Relaxed surfaces of CuAu6Al2 (Fmmm)

Miller indices refer to the conventional cell with roughly a = 4.1 Å, b = 11.5 Å, c = 12.4 Å. A slab's termination, or an adsorbate's site, needn't be the most stable one. Unless it was free, the lattice is the bulk crystal's, which may come from another functional.

A (010) slab (4 Al, 12 Au and 2 Cu atoms), relaxed in r2SCAN:
18
Lattice="4.2306 0 0 2.1153 6.3662 0 0 0 23.0311" pbc="T T F"
Au 0 0 7.171
Au 2.115 2.158 7.227
Au 4.231 4.208 7.227
Cu 2.115 0 8.817
Al 4.231 2.01 8.781
Al 2.115 4.356 8.781
Au 2.115 2.168 10.416
Au 4.231 4.198 10.416
Au 0 0 10.515
Au 2.115 0 12.516
Au 4.231 2.168 12.615
Au 2.115 4.198 12.615
Cu 0 0 14.214
Al 2.115 2.01 14.25
Al 4.231 4.356 14.25
Au 4.231 2.158 15.804
Au 2.115 4.208 15.804
Au 2.115 0 15.86

A (010) slab with H added as an adsorbate (8 Al, 24 Au, 4 Cu and 1 H atoms), relaxed in r2SCAN with the first 18 atoms held:
37
Lattice="2.1153 6.3662 0 -8.4611 0 0 0 0 23.0311" pbc="T T F"
Au -4.231 0 5.921
Au 0 0 5.921
Au -6.346 2.158 5.977
Au -2.115 2.158 5.977
Au -4.231 4.208 5.977
Au 0 4.208 5.977
Al -4.231 2.01 7.531
Al 0 2.01 7.531
Al -6.346 4.356 7.531
Al -2.115 4.356 7.531
Cu -6.346 0 7.567
Cu -2.115 0 7.567
Au -6.346 2.168 9.166
Au -2.115 2.168 9.166
Au -4.231 4.198 9.166
Au 0 4.198 9.166
Au -4.231 0 9.265
Au 0 0 9.265
Au -6.363 0.008 11.297
Au -2.151 0.008 11.261
Au -4.208 2.154 11.341
Au 0.05 2.216 11.327
Au -6.288 4.235 11.437
Au -2.073 4.193 11.353
Cu -0.048 0.091 12.921
Al -6.312 2.037 13.015
Al -2.06 2.02 12.983
Al -4.146 4.332 12.978
Al 0.044 4.372 12.998
Cu -2.192 6.347 12.982
Au -4.196 2.147 14.524
Au 0.052 2.22 14.543
Au -2.166 0.015 14.588
Au -2.066 4.194 14.559
Au -6.293 4.267 14.603
Au -6.356 0.004 14.667
H -5.384 5.444 15.669

A (010) slab with H added as an adsorbate (8 Al, 24 Au, 4 Cu and 1 H atoms), relaxed in r2SCAN with the first 18 atoms held:
37
Lattice="2.1153 6.3662 0 -8.4611 0 0 0 0 23.0311" pbc="T T F"
Au -4.231 0 5.921
Au 0 0 5.921
Au -6.346 2.158 5.977
Au -2.115 2.158 5.977
Au -4.231 4.208 5.977
Au 0 4.208 5.977
Al -4.231 2.01 7.531
Al 0 2.01 7.531
Al -6.346 4.356 7.531
Al -2.115 4.356 7.531
Cu -6.346 0 7.567
Cu -2.115 0 7.567
Au -6.346 2.168 9.166
Au -2.115 2.168 9.166
Au -4.231 4.198 9.166
Au 0 4.198 9.166
Au -4.231 0 9.265
Au 0 0 9.265
Au -6.343 0.028 11.225
Au -0.008 2.187 11.336
Au -6.344 4.215 11.349
Au -2.115 4.215 11.338
Au 0 6.358 11.255
Au -4.227 2.209 11.524
Cu 0.011 0.031 12.954
Al -6.406 2.001 12.978
Al -2.057 2 12.986
Al -4.217 4.439 12.977
Al -0.01 4.353 12.981
Cu -2.124 6.356 12.96
Au -4.232 2.166 14.541
Au -6.37 4.219 14.5
Au -2.084 4.211 14.528
Au -6.35 0.02 14.62
Au -0.002 2.165 14.581
Au 0.006 6.364 14.597
H -4.247 2.554 16.106

A (010) slab with CO added as an adsorbate (8 Al, 24 Au, 1 C, 4 Cu and 1 O atoms), relaxed in r2SCAN with the first 18 atoms held:
38
Lattice="2.1153 6.3662 0 -8.4611 0 0 0 0 23.0311" pbc="T T F"
Au -4.231 0 5.921
Au 0 0 5.921
Au -6.346 2.158 5.977
Au -2.115 2.158 5.977
Au -4.231 4.208 5.977
Au 0 4.208 5.977
Al -4.231 2.01 7.531
Al 0 2.01 7.531
Al -6.346 4.356 7.531
Al -2.115 4.356 7.531
Cu -6.346 0 7.567
Cu -2.115 0 7.567
Au -6.346 2.168 9.166
Au -2.115 2.168 9.166
Au -4.231 4.198 9.166
Au 0 4.198 9.166
Au -4.231 0 9.265
Au 0 0 9.265
Au -2.115 0 11.183
Au -6.346 0 11.3
Au -4.225 2.16 11.367
Au -0.008 2.182 11.382
Au -6.351 4.206 11.368
Au -2.107 4.184 11.382
Cu -0.126 0.009 13.007
Al -2.125 1.882 13.039
Al -6.343 2.024 12.973
Al -4.233 4.341 12.973
Al 0.011 4.483 13.038
Cu -1.989 6.357 13.007
Au -4.263 2.155 14.546
Au 0.021 2.209 14.5
Au -6.312 4.211 14.546
Au -2.136 4.156 14.5
Au -4.23 6.366 14.549
Au 0.002 6.364 14.934
C -0.002 6.353 16.963
O -0.005 6.335 18.097
